Tetragonal KBiF4 from first principles

KBiF4 was derived from NaBiF4 (P4/mmm; itself a constructed crystal) by replacing Na by K.

Method
We optimised the atoms and lattice with plane-wave HSE06 in VASP, keeping the symmetry. For comparison we relaxed it with r2SCAN (VASP) and the machine-learned potential SevenNet-l3i5.

Computing times, on virtual CPUs of a shared Intel Xeon server
Method | k-points | One run
HSE06 (VASP) | 4×4×3 | 9.5 min on 2 CPUs
r2SCAN (VASP) | 7×7×5 | 2.5 min on 1 CPU
SCAN (VASP) | 7×7×5 | 3.7 min on 1 CPU
M11-L (VASP) | 7×7×5 | 23 min on 1 CPU
DD-PBE0 (VASP) | 4×4×3 | 3.7 min on 2 CPUs
HSE06+BSE (VASP) | 7×7×5 | 7.9 min on 16 CPUs
SevenNet-l3i5 | n/a | under 1 s on 1 CPU
One run is the wall time to compute the 6-atom cell from scratch, at fixed geometry with those k-points, plus any analysis of its bands, orbitals and charges, which differs between methods. One run of DD-PBE0 (VASP) leaves out the run for its permittivity. Semilocal runs correct the energies, forces and stresses of HSE06 (VASP) for a coarse k-mesh, and a single run's time leaves them out. The time of a method with +BSE in its name includes its semilocal bands and screening, but not the run whose gap it borrows.

Spin-orbit coupling is left out of the properties listed below, though the crystal holds Bi. The HSE06 k-mesh is coarse, which can put its gap about 0.05 eV off.

Structure
data_KBiF4
_symmetry_space_group_name_H-M 'P4/mmm'
_symmetry_Int_Tables_number 123
_cell_length_a 3.995
_cell_length_b 3.995
_cell_length_c 6.236
_cell_angle_alpha 90
_cell_angle_beta 90
_cell_angle_gamma 90
loop_
_atom_site_label
_atom_site_fract_x
_atom_site_fract_y
_atom_site_fract_z
F1 0 0.5 0.2901
K1 0 0 0
Bi1 0.5 0.5 0.5

Properties
Property | Method and value
Band gap (eV) | HSE06 gives 4.93, r2SCAN gives 4.12
Formation energy (eV/atom) | HSE06 gives −2.644, r2SCAN gives −2.791, SevenNet-l3i5 gives −2.658
Volume per atom (Å³) | HSE06 gives 16.59, r2SCAN gives 16.36, SevenNet-l3i5 gives 16.90
Bulk modulus (GPa) | SevenNet-l3i5 gives 53
Harmonic-mean electron mass (m_e) | r2SCAN gives 0.535
Harmonic-mean hole mass (m_e) | r2SCAN gives 3.66

In HSE06 the gap is indirect. M11-L in the program VASP disagrees on the harmonic-mean hole mass, giving 2.35 m_e. The hybrid DD-PBE0 in the program VASP disagrees on the band gap, giving 6.60 eV. Excitons were added by the Bethe-Salpeter equation (HSE06+BSE, in VASP), on PBEsol bands moved rigidly to the gap of HSE06. In tests, such excitons' binding energies lay up to 35% above those of published calculations. The ions are held still. In a polar crystal their screening weakens the real binding, at times severalfold if it is well under 1 eV. The equation's k-mesh and limited bands can put its refractive index 5% off, or 10% near the absorption edge. HSE06's gap is often 1 to 3 eV too narrow in a wide-gap crystal, and about 1 eV in a thin film, which puts the excitons too low by as much, and an index up to 15% too high. In HSE06+BSE, the lowest direct exciton's binding energy is 1.07 eV, the lowest bright exciton's energy is 5.11 eV and the mean refractive index at 589 nm is 1.81. The binding energy counts from the smallest direct gap, and that exciton is bright.

Stability
At 0 K, PBEsol in the program Quantum ESPRESSO finds no imaginary vibration at the zone centre, though SevenNet-l3i5 finds a vibration that is very soft or unstable.